Relaxed structures from a DFT study of B2 adsorbed on Si-terminated NbSi2(10-12)

They can include metastable forms and reference structures, such as a clean host or a free molecule. Learned potentials proposed many of the starting structures, and made any amorphous part.

A slab (B2Nb27Si60), relaxed in rev-vdW-DF2 with the first 45 atoms held:
89
Lattice="14.3393 0 0 -4.658 10.7008 0 0 0 22.5" pbc="T T F"
Si 10.837 1.617 6
Si 6.56 2.243 6.037
Si -0.275 5.184 6
Si 9.787 5.81 6.037
Si 2.952 8.751 6
Si -1.325 9.377 6.037
Si 13.782 0.504 6.487
Si 2.67 4.071 6.487
Si 5.897 7.638 6.487
Nb 8.364 0.541 6.881
Si 4.105 1.081 6.863
Nb 11.592 4.108 6.881
Si 7.332 4.648 6.863
Nb 0.479 7.674 6.881
Si 10.559 8.215 6.863
Nb 0.284 2.986 7.313
Nb 3.511 6.553 7.313
Nb 6.738 10.12 7.313
Nb 1.702 0.082 7.744
Nb 4.929 3.648 7.744
Nb 8.156 7.215 7.744
Si 9.119 3.031 7.763
Si -1.993 6.598 7.763
Si 1.234 10.165 7.763
Si 12.238 1.901 8.138
Si 1.126 5.468 8.138
Si 4.353 9.035 8.138
Si 6.803 2.023 8.588
Si 2.526 2.649 8.626
Si 10.03 5.59 8.588
Si 5.753 6.216 8.626
Si -1.082 9.157 8.588
Si 8.981 9.783 8.626
Si 9.748 0.911 9.076
Si -1.364 4.478 9.076
Si 1.863 8.045 9.076
Nb 4.331 0.947 9.47
Si 0.071 1.487 9.451
Nb 7.558 4.514 9.47
Si 3.298 5.054 9.451
Nb 10.785 8.081 9.47
Si 6.525 8.621 9.451
Nb 10.589 3.393 9.901
Nb -0.523 6.96 9.901
Nb 2.704 10.526 9.901
Nb 12.003 0.482 10.291
Si 5.115 3.437 10.319
Si 8.306 6.992 10.318
Nb 4.118 7.618 10.309
Si -2.804 10.558 10.337
Nb 0.901 4.057 10.354
Si 8.213 2.304 10.714
Si 11.454 5.867 10.704
Si 0.346 9.425 10.71
Si 2.789 2.455 11.151
Si 12.846 3.053 11.166
Si 5.978 6.005 11.249
Si 1.709 6.634 11.205
Si 4.948 10.189 11.171
Si 9.183 9.578 11.286
Si 8.92 4.879 11.706
Si -2.169 8.46 11.704
Si 5.687 1.321 11.752
Nb 3.565 4.991 11.99
Nb 6.772 8.516 12.042
Nb 0.331 1.362 12.127
Si 10.456 1.899 12.198
Si -0.67 5.454 12.168
Si 2.586 9.022 12.201
Nb 3.355 0.209 12.439
Nb 6.577 3.771 12.431
Nb 9.812 7.306 12.397
Si 12.234 0.254 12.922
Nb 7.961 0.883 12.861
Nb 11.186 4.447 12.854
Nb 0.085 7.991 12.86
Si 1.317 3.737 13.04
Si 4.384 7.362 12.954
Si 4.073 2.736 13.23
Si 7.423 6.191 13.221
Si -3.77 9.536 13.398
Si 12.822 2.639 13.575
Si 8.917 3.289 13.596
Si 1.638 6.064 13.61
Si -2.182 6.823 13.599
Si 4.932 9.735 13.566
Si 1.076 10.354 13.605
B 2.208 1.914 13.66
B 1.578 0.486 13.928

A slab (B2Nb27Si60), relaxed in rev-vdW-DF2 with the first 45 atoms held:
89
Lattice="14.3393 0 0 -4.658 10.7008 0 0 0 22.5" pbc="T T F"
Si 10.837 1.617 6
Si 6.56 2.243 6.037
Si -0.275 5.184 6
Si 9.787 5.81 6.037
Si 2.952 8.751 6
Si -1.325 9.377 6.037
Si 13.782 0.504 6.487
Si 2.67 4.071 6.487
Si 5.897 7.638 6.487
Nb 8.364 0.541 6.881
Si 4.105 1.081 6.863
Nb 11.592 4.108 6.881
Si 7.332 4.648 6.863
Nb 0.479 7.674 6.881
Si 10.559 8.215 6.863
Nb 0.284 2.986 7.313
Nb 3.511 6.553 7.313
Nb 6.738 10.12 7.313
Nb 1.702 0.082 7.744
Nb 4.929 3.648 7.744
Nb 8.156 7.215 7.744
Si 9.119 3.031 7.763
Si -1.993 6.598 7.763
Si 1.234 10.165 7.763
Si 12.238 1.901 8.138
Si 1.126 5.468 8.138
Si 4.353 9.035 8.138
Si 6.803 2.023 8.588
Si 2.526 2.649 8.626
Si 10.03 5.59 8.588
Si 5.753 6.216 8.626
Si -1.082 9.157 8.588
Si 8.981 9.783 8.626
Si 9.748 0.911 9.076
Si -1.364 4.478 9.076
Si 1.863 8.045 9.076
Nb 4.331 0.947 9.47
Si 0.071 1.487 9.451
Nb 7.558 4.514 9.47
Si 3.298 5.054 9.451
Nb 10.785 8.081 9.47
Si 6.525 8.621 9.451
Nb 10.589 3.393 9.901
Nb -0.523 6.96 9.901
Nb 2.704 10.526 9.901
Nb 11.986 0.49 10.295
Si 5.088 3.422 10.326
Nb 0.895 4.059 10.336
Si 8.325 6.999 10.328
Nb 4.126 7.632 10.303
Si -2.799 10.571 10.332
Si 8.216 2.298 10.708
Si 11.456 5.869 10.733
Si 0.342 9.422 10.713
Si 2.746 2.428 11.178
Si 12.815 3.067 11.244
Si 5.963 5.997 11.242
Si 1.724 6.613 11.151
Si 4.946 10.184 11.155
Si 9.197 9.597 11.3
Si 5.69 1.313 11.73
Si 8.948 4.899 11.719
Si -2.206 8.503 11.747
Nb 0.287 1.389 11.953
Nb 3.549 4.957 12.036
Nb 6.758 8.517 12.043
Si 10.396 1.897 12.149
Si -0.656 5.466 12.23
Si 2.576 9.055 12.213
Nb 6.588 3.765 12.415
Nb 9.804 7.355 12.431
Nb 3.32 0.239 12.467
Si 12.216 0.357 12.933
Nb 7.952 0.888 12.859
Nb 11.208 4.433 12.891
Si 4.392 7.454 12.927
Nb 0.084 8.027 12.872
Si 1.266 4.004 13.037
Si 4.131 2.664 13.198
Si 7.41 6.206 13.208
Si -3.65 9.838 13.349
Si 8.922 3.294 13.613
Si 2.014 6.513 13.573
Si -2.184 6.848 13.608
Si 5.054 9.882 13.571
Si 1.041 10.41 13.632
B 1.704 1.207 13.825
Si 12.988 2.618 13.799
B 0.64 2.42 14.065

A slab (B2Nb27Si60), relaxed in rev-vdW-DF2 with the first 45 atoms held:
89
Lattice="14.3393 0 0 -4.658 10.7008 0 0 0 22.5" pbc="T T F"
Si 10.837 1.617 6
Si 6.56 2.243 6.037
Si -0.275 5.184 6
Si 9.787 5.81 6.037
Si 2.952 8.751 6
Si -1.325 9.377 6.037
Si 13.782 0.504 6.487
Si 2.67 4.071 6.487
Si 5.897 7.638 6.487
Nb 8.364 0.541 6.881
Si 4.105 1.081 6.863
Nb 11.592 4.108 6.881
Si 7.332 4.648 6.863
Nb 0.479 7.674 6.881
Si 10.559 8.215 6.863
Nb 0.284 2.986 7.313
Nb 3.511 6.553 7.313
Nb 6.738 10.12 7.313
Nb 1.702 0.082 7.744
Nb 4.929 3.648 7.744
Nb 8.156 7.215 7.744
Si 9.119 3.031 7.763
Si -1.993 6.598 7.763
Si 1.234 10.165 7.763
Si 12.238 1.901 8.138
Si 1.126 5.468 8.138
Si 4.353 9.035 8.138
Si 6.803 2.023 8.588
Si 2.526 2.649 8.626
Si 10.03 5.59 8.588
Si 5.753 6.216 8.626
Si -1.082 9.157 8.588
Si 8.981 9.783 8.626
Si 9.748 0.911 9.076
Si -1.364 4.478 9.076
Si 1.863 8.045 9.076
Nb 4.331 0.947 9.47
Si 0.071 1.487 9.451
Nb 7.558 4.514 9.47
Si 3.298 5.054 9.451
Nb 10.785 8.081 9.47
Si 6.525 8.621 9.451
Nb 10.589 3.393 9.901
Nb -0.523 6.96 9.901
Nb 2.704 10.526 9.901
Nb 11.996 0.512 10.325
Si 5.095 3.412 10.309
Nb 0.894 4.035 10.324
Si 8.297 6.982 10.296
Nb 4.117 7.631 10.313
Si -2.799 10.566 10.328
Si 8.216 2.307 10.719
Si 11.399 5.874 10.729
Si 0.339 9.424 10.759
Si 1.742 6.569 11.104
Si 2.754 2.412 11.209
Si 12.827 3.069 11.196
Si 5.977 5.993 11.219
Si 9.179 9.594 11.209
Si 4.952 10.202 11.172
Si 5.701 1.316 11.72
Si 8.938 4.902 11.725
Si -2.17 8.457 11.683
Nb 3.598 4.932 12.003
Si -0.717 5.377 11.964
Nb 6.771 8.527 12.04
Nb 0.318 1.431 12.06
Si 10.455 1.919 12.219
Si 2.589 9.037 12.216
Nb 3.352 0.198 12.416
Nb 6.59 3.767 12.404
Nb 9.741 7.384 12.395
Nb 7.953 0.878 12.877
Nb 11.22 4.518 12.931
Si 4.477 7.426 12.926
Nb 0.041 7.894 12.918
Si 12.273 0.195 12.973
Si 1.342 3.898 13.036
Si 4.14 2.656 13.205
Si 7.391 6.197 13.214
Si -3.715 9.826 13.177
Si 2.116 6.472 13.483
Si 12.705 2.496 13.599
Si 8.913 3.299 13.614
Si 5.019 9.855 13.586
Si 1.006 10.396 13.604
Si -2.547 7.151 13.781
B 0.353 5.54 13.88
B -1.208 5.741 13.952

A slab (B2Nb27Si60), relaxed in rev-vdW-DF2 with the first 45 atoms held:
89
Lattice="14.3393 0 0 -4.658 10.7008 0 0 0 22.5" pbc="T T F"
Si 10.837 1.617 6
Si 6.56 2.243 6.037
Si -0.275 5.184 6
Si 9.787 5.81 6.037
Si 2.952 8.751 6
Si -1.325 9.377 6.037
Si 13.782 0.504 6.487
Si 2.67 4.071 6.487
Si 5.897 7.638 6.487
Nb 8.364 0.541 6.881
Si 4.105 1.081 6.863
Nb 11.592 4.108 6.881
Si 7.332 4.648 6.863
Nb 0.479 7.674 6.881
Si 10.559 8.215 6.863
Nb 0.284 2.986 7.313
Nb 3.511 6.553 7.313
Nb 6.738 10.12 7.313
Nb 1.702 0.082 7.744
Nb 4.929 3.648 7.744
Nb 8.156 7.215 7.744
Si 9.119 3.031 7.763
Si -1.993 6.598 7.763
Si 1.234 10.165 7.763
Si 12.238 1.901 8.138
Si 1.126 5.468 8.138
Si 4.353 9.035 8.138
Si 6.803 2.023 8.588
Si 2.526 2.649 8.626
Si 10.03 5.59 8.588
Si 5.753 6.216 8.626
Si -1.082 9.157 8.588
Si 8.981 9.783 8.626
Si 9.748 0.911 9.076
Si -1.364 4.478 9.076
Si 1.863 8.045 9.076
Nb 4.331 0.947 9.47
Si 0.071 1.487 9.451
Nb 7.558 4.514 9.47
Si 3.298 5.054 9.451
Nb 10.785 8.081 9.47
Si 6.525 8.621 9.451
Nb 10.589 3.393 9.901
Nb -0.523 6.96 9.901
Nb 2.704 10.526 9.901
Nb 11.993 0.493 10.303
Si 5.102 3.433 10.321
Nb 0.895 4.066 10.323
Si 8.316 6.995 10.319
Nb 4.128 7.635 10.304
Si -2.804 10.565 10.33
Si 8.208 2.298 10.712
Si 11.449 5.857 10.72
Si 0.353 9.426 10.715
Si 2.755 2.458 11.16
Si 12.833 3.053 11.244
Si 5.971 6 11.242
Si 1.724 6.624 11.157
Si 4.946 10.184 11.15
Si 9.181 9.587 11.296
Si 8.93 4.881 11.722
Si -2.169 8.471 11.694
Si 5.642 1.337 11.773
Nb 0.336 1.386 12.027
Nb 3.558 4.979 12.009
Nb 6.756 8.516 12.047
Si 10.396 1.898 12.158
Si -0.703 5.479 12.175
Si 2.569 9.071 12.208
Nb 6.572 3.765 12.432
Nb 9.805 7.326 12.401
Nb 3.279 0.249 12.456
Si 12.236 0.388 12.944
Nb 7.93 0.896 12.859
Nb 11.201 4.433 12.885
Si 4.39 7.496 12.928
Nb 0.082 8.018 12.875
Si 1.277 4.153 13.003
Si 7.41 6.202 13.216
Si 4.028 2.705 13.267
Si -3.651 9.684 13.272
Si 8.914 3.29 13.62
Si 2.071 6.562 13.588
Si -2.198 6.872 13.614
Si 5.105 9.955 13.57
Si 1.015 10.405 13.625
B 2.01 1.802 13.712
Si 13.022 2.69 13.793
B 0.665 2.612 14.053

A slab (B2Nb27Si60), relaxed in rev-vdW-DF2 with the first 45 atoms held:
89
Lattice="14.3393 0 0 -4.658 10.7008 0 0 0 22.5" pbc="T T F"
Si 10.837 1.617 6
Si 6.56 2.243 6.037
Si -0.275 5.184 6
Si 9.787 5.81 6.037
Si 2.952 8.751 6
Si -1.325 9.377 6.037
Si 13.782 0.504 6.487
Si 2.67 4.071 6.487
Si 5.897 7.638 6.487
Nb 8.364 0.541 6.881
Si 4.105 1.081 6.863
Nb 11.592 4.108 6.881
Si 7.332 4.648 6.863
Nb 0.479 7.674 6.881
Si 10.559 8.215 6.863
Nb 0.284 2.986 7.313
Nb 3.511 6.553 7.313
Nb 6.738 10.12 7.313
Nb 1.702 0.082 7.744
Nb 4.929 3.648 7.744
Nb 8.156 7.215 7.744
Si 9.119 3.031 7.763
Si -1.993 6.598 7.763
Si 1.234 10.165 7.763
Si 12.238 1.901 8.138
Si 1.126 5.468 8.138
Si 4.353 9.035 8.138
Si 6.803 2.023 8.588
Si 2.526 2.649 8.626
Si 10.03 5.59 8.588
Si 5.753 6.216 8.626
Si -1.082 9.157 8.588
Si 8.981 9.783 8.626
Si 9.748 0.911 9.076
Si -1.364 4.478 9.076
Si 1.863 8.045 9.076
Nb 4.331 0.947 9.47
Si 0.071 1.487 9.451
Nb 7.558 4.514 9.47
Si 3.298 5.054 9.451
Nb 10.785 8.081 9.47
Si 6.525 8.621 9.451
Nb 10.589 3.393 9.901
Nb -0.523 6.96 9.901
Nb 2.704 10.526 9.901
Nb 12.001 0.498 10.3
Si 5.088 3.417 10.325
Nb 0.894 4.067 10.322
Si 8.298 6.989 10.302
Nb 4.12 7.625 10.311
Si -2.801 10.565 10.345
Si 8.222 2.309 10.703
Si 11.442 5.858 10.71
Si 0.337 9.435 10.741
Si 2.713 2.41 11.229
Si 12.842 3.056 11.188
Si 1.726 6.63 11.178
Si 9.18 9.573 11.231
Si 4.951 10.189 11.16
Si 5.951 5.999 11.251
Si -2.159 8.431 11.613
Si 5.726 1.31 11.717
Si 8.938 4.896 11.711
Nb 3.537 4.949 12.027
Nb 6.773 8.516 12.025
Nb 0.317 1.356 12.054
Si 10.476 1.923 12.223
Si -0.67 5.483 12.242
Si 2.549 9.039 12.181
Nb 6.588 3.772 12.409
Nb 9.779 7.356 12.364
Nb 3.356 0.179 12.509
Nb 8.003 0.906 12.849
Si 12.222 0.242 12.94
Nb 11.203 4.465 12.879
Si 4.362 7.405 12.945
Nb 0.088 8.011 12.917
Si 1.148 3.743 12.965
Si 4.195 2.693 13.155
Si 7.412 6.208 13.202
Si -3.591 9.726 13.28
Si 12.803 2.6 13.593
Si 8.928 3.314 13.609
Si 1.675 6.07 13.568
Si -2.32 7 13.612
Si 5.003 9.788 13.559
Si 1.254 10.528 13.802
B -1.731 9.041 14.025
B -0.372 9.788 14.352
